Relaxed surfaces of Sc2SSe2 (R-3m)

Miller indices refer to the conventional cell with roughly a = 3.8 Å, c = 27.1 Å. A slab's termination, or an adsorbate's site, needn't be the most stable one. Unless it was free, the lattice is the bulk crystal's, which may come from another functional.

A (0001) slab (2 S, 4 Sc and 4 Se atoms), relaxed in r2SCAN+rVV10:
10
Lattice="3.7879 0 0 -1.8939 3.2804 0 0 0 30.2106" pbc="T T F"
Se 0 0 7.442
Sc 1.894 1.093 8.824
S 0 2.187 10.489
Sc 0 0 12.151
Se 1.894 1.093 13.535
Se 0 2.187 16.676
Sc 0 0 18.059
S 1.894 1.093 19.722
Sc 0 2.187 21.387
Se 0 0 22.768
